Relaxed structures from a DFT study of gaseous ScCl3(OH2); name: aquatrichloroscandium

They can include metastable forms and fragments. An ion may have rearranged or come apart. Learned potentials proposed many of the starting structures.

The neutral form of ScCl3(OH2) (3 Cl, 2 H, 1 O and 1 Sc atoms, singlet), relaxed in ωB97X-D3(BJ):
7
pbc="F F F"
Sc 0.371 -0.752 0.384
Cl 1.152 -1.399 -1.678
Cl 1.914 -0.384 2.024
Cl -1.722 -1.434 1.042
O -0.334 1.186 -0.333
H -0.111 1.409 -1.245
H -1.27 1.374 -0.194

The cation of ScCl3(OH2) (3 Cl, 2 H, 1 O and 1 Sc atoms, charge +1, doublet), relaxed in ωB97X-D3(BJ):
7
pbc="F F F"
Sc 0.041 -0.735 0.036
Cl 0.375 -1.879 -1.832
Cl 1.076 -1.158 2.12
Cl -1.529 -1.253 1.73
O 0.016 1.316 -0.559
H 0.113 1.6 -1.481
H -0.092 2.109 -0.014

The anion of ScCl3(OH2) (3 Cl, 2 H, 1 O and 1 Sc atoms, charge -1, doublet), relaxed in ωB97X-D3(BJ):
7
pbc="F F F"
Sc -0.386 -0.79 0.362
Cl -0.207 -1.048 -2.091
Cl -1.332 1.169 1.539
Cl -0.625 -2.866 1.554
O 1.109 0.983 -0.255
H 0.92 0.881 -1.202
H 0.52 1.671 0.093

The neutral form of ScCl2(OH2) (2 Cl, 2 H, 1 O and 1 Sc atoms, doublet), relaxed in ωB97X-D3(BJ):
6
pbc="F F F"
Sc 0.182 -0.39 -1.03
Cl 0.146 -2.627 -0.301
Cl 0.296 1.318 -2.632
O -0.132 0.469 0.971
H -0.252 1.371 1.281
H -0.24 -0.142 1.71

The cation of ScCl2(OH2) (2 Cl, 2 H, 1 O and 1 Sc atoms, charge +1, singlet), relaxed in ωB97X-D3(BJ):
6
pbc="F F F"
Sc 0.255 -0.558 -0.866
Cl -1.594 -1.714 -1.228
Cl 1.013 1.022 -2.215
O 0.177 0.233 1.109
H 0.598 1.056 1.401
H -0.449 -0.039 1.798

The anion of ScCl2(OH2) (2 Cl, 2 H, 1 O and 1 Sc atoms, charge -1, singlet), relaxed in ωB97X-D3(BJ):
6
pbc="F F F"
Sc -0.77 0.029 -0.449
Cl -2.234 -1.821 -0.222
Cl -1.31 1.901 -1.801
O 1.108 0.007 0.616
H 1.261 0.301 1.545
H 1.945 -0.417 0.311
